Relaxed crystal structures

Ba3Nb2S7 (I4/mmm), relaxed in r2SCAN:
{"group": "I4/mmm", "cell": {"a": 4.841, "c": 25.541}, "sites": [["Ba", "2a", 0, 0, 0], ["Ba", "4e", 0, 0, 0.1831], ["Nb", "4e", 0, 0, 0.4043], ["S", "2b", 0, 0, 0.5], ["S", "4e", 0, 0, 0.3046], ["S", "8g", 0, 0.5, 0.0956]]}

NaBaNb2O6 (P4/mmm), relaxed in r2SCAN:
{"group": "P4/mmm", "cell": {"a": 5.693, "c": 4.039}, "sites": [["Na", "1a", 0, 0, 0], ["Ba", "1c", 0.5, 0.5, 0], ["Nb", "2e", 0, 0.5, 0.5], ["O", "2f", 0, 0.5, 0], ["O", "4k", 0.2514, 0.2514, 0.5]]}

Ba2TaNb4O9 (P4/mmm), relaxed in r2SCAN:
{"group": "P4/mmm", "cell": {"a": 4.176, "c": 12.268}, "sites": [["Ba", "2g", 0, 0, 0.172], ["Ta", "1c", 0.5, 0.5, 0], ["Nb", "2e", 0, 0.5, 0.5], ["Nb", "2h", 0.5, 0.5, 0.3381], ["O", "1b", 0, 0, 0.5], ["O", "2f", 0, 0.5, 0], ["O", "2h", 0.5, 0.5, 0.1593], ["O", "4i", 0, 0.5, 0.3274]]}

Ba4Nb3O10 (I4/mmm), relaxed in r2SCAN:
{"group": "I4/mmm", "cell": {"a": 4.107, "c": 29.717}, "sites": [["Ba", "4e", 0, 0, 0.2972], ["Ba", "4e", 0, 0, 0.432], ["Nb", "2a", 0, 0, 0], ["Nb", "4e", 0, 0, 0.1379], ["O", "4c", 0, 0.5, 0], ["O", "4e", 0, 0, 0.0696], ["O", "4e", 0, 0, 0.2067], ["O", "8g", 0, 0.5, 0.138]]}
